Relaxed structures from a DFT study of atomic H adsorbed on GaAs(100)-(2×2), ending in As dimers with one H each

They can include metastable forms and reference structures, such as a clean host or a free molecule. Learned potentials proposed many of the starting structures, and made any amorphous part.

A slab (As40Ga32H9, net moment 1 μB), relaxed in r2SCAN+rVV10 with the first 36 atoms held:
81
Lattice="11.2952 0 0 0 11.2952 0 0 0 31" pbc="T T F"
H 3.93 3.989 5
H 10.189 4.482 5
H 9.578 9.637 5
H 4.541 10.13 5
As 6.582 0.918 6.049
As 1.889 1.906 6.049
As 0.935 6.565 6.049
As 7.537 7.554 6.049
As 3.645 3.647 6.444
As 10.473 4.824 6.444
As 9.293 9.295 6.444
As 4.826 10.472 6.444
Ga 2.819 0.202 7.573
Ga 5.653 2.621 7.573
Ga 0.199 2.83 7.589
Ga 2.625 5.642 7.589
Ga 8.466 5.85 7.573
Ga 0.005 8.269 7.573
Ga 5.846 8.477 7.589
Ga 8.273 11.289 7.589
As 9.883 1.412 8.899
As 7.059 4.236 8.864
As 4.236 7.059 8.899
As 1.412 9.883 8.864
As 4.236 1.412 9.125
As 9.883 7.059 9.125
As 1.412 4.236 9.158
As 7.059 9.883 9.158
Ga 0 0 10.434
Ga 5.648 0 10.434
Ga 2.824 2.824 10.434
Ga 8.471 2.824 10.434
Ga 0 5.648 10.434
Ga 5.648 5.648 10.434
Ga 2.824 8.471 10.434
Ga 8.471 8.471 10.434
As 7.02 1.46 11.848
As 4.285 4.196 11.844
As 9.856 4.27 11.837
As 9.935 9.84 11.834
As 4.193 9.903 11.838
As 1.444 1.388 11.854
As 7.075 7.02 11.855
As 1.374 7.106 11.86
Ga 8.495 0.003 13.107
Ga 2.848 5.649 13.133
Ga 0.011 2.86 13.168
Ga 5.585 8.435 13.17
Ga 8.474 5.626 13.347
Ga 2.817 11.267 13.347
Ga 5.654 2.845 13.393
Ga -0.001 8.5 13.399
As 7.054 9.878 14.431
As 9.889 1.416 14.47
As 1.446 4.282 14.538
As 4.189 7.024 14.575
As 4.239 1.367 14.819
As 9.848 7.06 14.825
As 7.107 4.233 14.856
As 1.413 9.92 14.864
Ga 11.265 0.243 16.086
Ga 8.519 2.587 16.09
Ga 2.617 2.779 16.063
Ga 0.196 5.693 16.115
Ga 5.697 5.857 16.093
Ga 2.777 8.273 16.146
Ga 8.23 8.507 16.055
Ga 5.883 11.245 16.059
As 10.489 3.657 17.226
As 4.822 9.285 17.225
As 9.289 10.471 17.208
As 4.208 4.257 17.306
As 7.543 0.911 17.61
As 0.926 1.911 17.628
As 6.579 7.564 17.627
As 1.368 7.084 17.712
H 5.088 3.361 18.144
H 3.487 4.957 18.429
H 9.606 10.123 18.644
H 10.153 3.96 18.668
H 4.548 9.65 18.666

A slab (As40Ga32H9, net moment 1 μB), relaxed in r2SCAN+rVV10 with the first 36 atoms held:
81
Lattice="11.2952 0 0 0 11.2952 0 0 0 31" pbc="T T F"
H 3.93 3.989 5
H 10.189 4.482 5
H 9.578 9.637 5
H 4.541 10.13 5
As 6.582 0.918 6.049
As 1.889 1.906 6.049
As 0.935 6.565 6.049
As 7.537 7.554 6.049
As 3.645 3.647 6.444
As 10.473 4.824 6.444
As 9.293 9.295 6.444
As 4.826 10.472 6.444
Ga 2.819 0.202 7.573
Ga 5.653 2.621 7.573
Ga 0.199 2.83 7.589
Ga 2.625 5.642 7.589
Ga 8.466 5.85 7.573
Ga 0.005 8.269 7.573
Ga 5.846 8.477 7.589
Ga 8.273 11.289 7.589
As 9.883 1.412 8.899
As 7.059 4.236 8.864
As 4.236 7.059 8.899
As 1.412 9.883 8.864
As 4.236 1.412 9.125
As 9.883 7.059 9.125
As 1.412 4.236 9.158
As 7.059 9.883 9.158
Ga 0 0 10.434
Ga 5.648 0 10.434
Ga 2.824 2.824 10.434
Ga 8.471 2.824 10.434
Ga 0 5.648 10.434
Ga 5.648 5.648 10.434
Ga 2.824 8.471 10.434
Ga 8.471 8.471 10.434
As 4.264 4.201 11.837
As 9.834 4.276 11.844
As 7.099 7.011 11.848
As 4.184 9.927 11.835
As 9.926 9.863 11.838
As 1.45 1.365 11.859
As 7.044 1.452 11.855
As 1.38 7.084 11.854
Ga 11.271 2.823 13.132
Ga 5.624 8.469 13.107
Ga 8.534 0.036 13.169
Ga 2.813 5.612 13.168
Ga 5.645 2.844 13.347
Ga 0.007 8.5 13.348
Ga 8.465 5.626 13.394
Ga 2.824 11.266 13.399
As 7.065 9.889 14.431
As 1.378 4.19 14.537
As 4.23 7.055 14.47
As 9.929 1.448 14.575
As 4.271 1.412 14.825
As 9.881 7.105 14.819
As 7.012 4.238 14.857
As 1.41 9.848 14.864
Ga 0.045 0.2 16.146
Ga 8.422 2.614 16.094
Ga 2.627 2.78 16.115
Ga 0.207 5.692 16.064
Ga 5.6 5.885 16.09
Ga 2.855 8.228 16.086
Ga 8.236 8.521 16.058
Ga 5.889 11.26 16.054
As 3.63 4.815 17.226
As 4.83 9.296 17.208
As 9.296 10.481 17.225
As 9.905 4.221 17.306
As 7.539 0.906 17.627
As 1.899 6.561 17.628
As 6.576 7.561 17.61
As 1.46 1.383 17.711
H 9.013 5.128 18.119
H 10.609 3.538 18.451
H 4.513 9.644 18.644
H 3.966 4.509 18.668
H 9.572 10.116 18.666

A slab (As40Ga32H9, net moment 1 μB), relaxed in r2SCAN+rVV10 with the first 36 atoms held:
81
Lattice="11.2952 0 0 0 11.2952 0 0 0 31" pbc="T T F"
H 3.93 3.989 5
H 10.189 4.482 5
H 9.578 9.637 5
H 4.541 10.13 5
As 6.582 0.918 6.049
As 1.889 1.906 6.049
As 0.935 6.565 6.049
As 7.537 7.554 6.049
As 3.645 3.647 6.444
As 10.473 4.824 6.444
As 9.293 9.295 6.444
As 4.826 10.472 6.444
Ga 2.819 0.202 7.573
Ga 5.653 2.621 7.573
Ga 0.199 2.83 7.589
Ga 2.625 5.642 7.589
Ga 8.466 5.85 7.573
Ga 0.005 8.269 7.573
Ga 5.846 8.477 7.589
Ga 8.273 11.289 7.589
As 9.883 1.412 8.899
As 7.059 4.236 8.864
As 4.236 7.059 8.899
As 1.412 9.883 8.864
As 4.236 1.412 9.125
As 9.883 7.059 9.125
As 1.412 4.236 9.158
As 7.059 9.883 9.158
Ga 0 0 10.434
Ga 5.648 0 10.434
Ga 2.824 2.824 10.434
Ga 8.471 2.824 10.434
Ga 0 5.648 10.434
Ga 5.648 5.648 10.434
Ga 2.824 8.471 10.434
Ga 8.471 8.471 10.434
As 1.451 1.364 11.846
As 4.278 4.216 11.839
As 9.829 4.282 11.834
As 9.912 9.849 11.839
As 4.187 9.923 11.845
As 7.028 1.437 11.853
As 7.096 7.014 11.859
As 1.396 7.1 11.854
Ga 11.27 2.822 13.102
Ga 5.624 8.47 13.136
Ga 2.885 5.685 13.169
Ga 8.458 11.26 13.168
Ga 5.662 2.856 13.35
Ga 11.288 8.483 13.35
Ga 8.469 5.621 13.4
Ga 2.817 11.275 13.392
As 1.413 4.241 14.427
As 9.877 1.41 14.465
As 7.027 9.838 14.538
As 4.282 7.092 14.575
As 4.225 1.459 14.818
As 9.914 7.06 14.831
As 7.056 4.203 14.869
As 1.365 9.893 14.858
Ga 5.844 0.027 16.073
Ga 11.248 0.242 16.088
Ga 8.5 2.58 16.084
Ga 2.582 2.871 16.055
Ga 0.238 5.611 16.052
Ga 5.683 5.837 16.144
Ga 2.788 8.264 16.102
Ga 8.282 8.438 16.113
As 10.476 3.647 17.206
As 3.64 4.826 17.22
As 9.282 10.471 17.221
As 4.247 9.874 17.292
As 7.544 0.915 17.622
As 0.927 1.913 17.607
As 1.887 6.551 17.621
As 6.918 7.219 17.723
H 7.992 6.15 17.909
H 3.27 10.867 17.901
H 10.163 3.993 18.643
H 3.915 4.461 18.661
H 9.617 10.165 18.663

A slab (As40Ga32H9, net moment 1 μB), relaxed in r2SCAN+rVV10 with the first 36 atoms held:
81
Lattice="11.2952 0 0 0 11.2952 0 0 0 31" pbc="T T F"
H 3.93 3.989 5
H 10.189 4.482 5
H 9.578 9.637 5
H 4.541 10.13 5
As 6.582 0.918 6.049
As 1.889 1.906 6.049
As 0.935 6.565 6.049
As 7.537 7.554 6.049
As 3.645 3.647 6.444
As 10.473 4.824 6.444
As 9.293 9.295 6.444
As 4.826 10.472 6.444
Ga 2.819 0.202 7.573
Ga 5.653 2.621 7.573
Ga 0.199 2.83 7.589
Ga 2.625 5.642 7.589
Ga 8.466 5.85 7.573
Ga 0.005 8.269 7.573
Ga 5.846 8.477 7.589
Ga 8.273 11.289 7.589
As 9.883 1.412 8.899
As 7.059 4.236 8.864
As 4.236 7.059 8.899
As 1.412 9.883 8.864
As 4.236 1.412 9.125
As 9.883 7.059 9.125
As 1.412 4.236 9.158
As 7.059 9.883 9.158
Ga 0 0 10.434
Ga 5.648 0 10.434
Ga 2.824 2.824 10.434
Ga 8.471 2.824 10.434
Ga 0 5.648 10.434
Ga 5.648 5.648 10.434
Ga 2.824 8.471 10.434
Ga 8.471 8.471 10.434
As 4.29 4.192 11.84
As 9.831 4.28 11.839
As 9.936 9.838 11.839
As 4.184 9.926 11.841
As 1.456 1.359 11.853
As 7.018 1.464 11.851
As 7.101 7.009 11.854
As 1.369 7.111 11.851
Ga 8.493 0.006 13.109
Ga 11.273 2.819 13.108
Ga 2.844 5.652 13.108
Ga 5.627 8.469 13.116
Ga 5.65 2.846 13.404
Ga 8.469 5.623 13.404
Ga 0.005 8.497 13.404
Ga 2.822 11.268 13.406
As 1.413 4.233 14.434
As 7.064 9.882 14.438
As 9.887 1.409 14.474
As 4.239 7.055 14.476
As 4.239 1.406 14.873
As 7.061 4.233 14.909
As 9.886 7.059 14.87
As 1.416 9.879 14.913
Ga 11.268 0.24 16.097
Ga 8.506 2.579 16.095
Ga 2.584 2.853 16.061
Ga 0.24 5.608 16.062
Ga 5.604 5.872 16.103
Ga 2.864 8.233 16.115
Ga 8.249 8.52 16.073
Ga 5.882 11.249 16.085
As 10.481 3.644 17.214
As 3.631 4.817 17.222
As 4.838 9.285 17.22
As 9.291 10.483 17.226
As 7.546 0.915 17.626
As 0.928 1.916 17.624
As 1.892 6.55 17.622
As 6.551 7.586 17.591
H 10.165 3.994 18.65
H 3.95 4.47 18.657
H 9.604 10.132 18.662
H 1.533 9.536 18.917
H 1.335 10.255 18.928
